Relaxed structures: P4/nmm ThOS(001) on P63/mmc WSe2(0001)

3 cells of ThOS(001) on 5 of WSe2(0001), with [110] along [1-100]; the film is strained by +1.9% and −2.0% in the plane and +0.3% along its normal. The learned potential PET-MAD placed the film on the substrate, for up to three pairs of terminations. DFT then relaxed up to 6 Å on each side of the interface, with the rest of the substrate held and the rest of the film rigid, and the same atoms of each slab alone.

The strained slab of P4/nmm ThOS(001) alone (24 O, 24 S and 24 Th atoms), relaxed in r2SCAN+rVV10:
72
Lattice="0 5.7146 0 -8.2483 -2.8573 0 0 0 38.4" pbc="T T F"
S -3.452 0.32 6.554
S -6.202 3.178 6.553
S -0.703 3.178 6.554
Th -6.202 0.317 7.709
Th -0.703 0.316 7.709
Th -3.453 3.174 7.709
O -7.576 -1.109 9.06
O -4.827 -1.11 9.06
O -7.576 1.747 9.06
O -4.827 1.747 9.06
O -2.077 1.747 9.06
O -2.077 4.605 9.06
Th -3.452 0.318 10.403
Th -6.202 3.176 10.403
Th -0.703 3.175 10.403
S -6.202 0.318 11.493
S -0.703 0.319 11.493
S -3.452 3.176 11.493
S -3.452 0.319 13.37
S -6.202 3.176 13.37
S -0.703 3.176 13.37
Th -6.202 0.318 14.463
Th -0.703 0.318 14.463
Th -3.452 3.176 14.463
O -7.577 -1.109 15.816
O -4.827 -1.109 15.816
O -7.577 1.748 15.816
O -4.828 1.748 15.816
O -2.078 1.748 15.816
O -2.078 4.605 15.816
Th -3.452 0.32 17.169
Th -6.201 3.177 17.169
Th -0.702 3.178 17.169
S -6.202 0.318 18.263
S -0.703 0.319 18.263
S -3.452 3.176 18.263
S -3.452 0.319 20.14
S -6.202 3.176 20.14
S -0.703 3.176 20.14
Th -6.202 0.318 21.234
Th -0.703 0.318 21.234
Th -3.452 3.176 21.234
O -7.577 -1.109 22.587
O -4.827 -1.109 22.587
O -7.577 1.748 22.587
O -4.828 1.748 22.587
O -2.078 1.748 22.587
O -2.078 4.605 22.587
Th -3.452 0.32 23.939
Th -6.201 3.177 23.939
Th -0.702 3.178 23.939
S -6.202 0.318 25.034
S -0.703 0.319 25.034
S -3.452 3.176 25.034
S -3.452 0.319 26.91
S -6.202 3.176 26.91
S -0.703 3.176 26.91
Th -6.202 0.319 28
Th -0.703 0.319 28
Th -3.452 3.176 28
O -7.574 -1.11 29.341
O -4.824 -1.11 29.342
O -7.574 1.748 29.342
O -4.824 1.748 29.341
O -2.075 1.748 29.342
O -2.075 4.605 29.341
Th -3.452 0.315 30.672
Th -6.201 3.173 30.672
Th -0.703 3.173 30.672
S -6.202 0.323 31.807
S -0.704 0.323 31.807
S -3.453 3.181 31.807
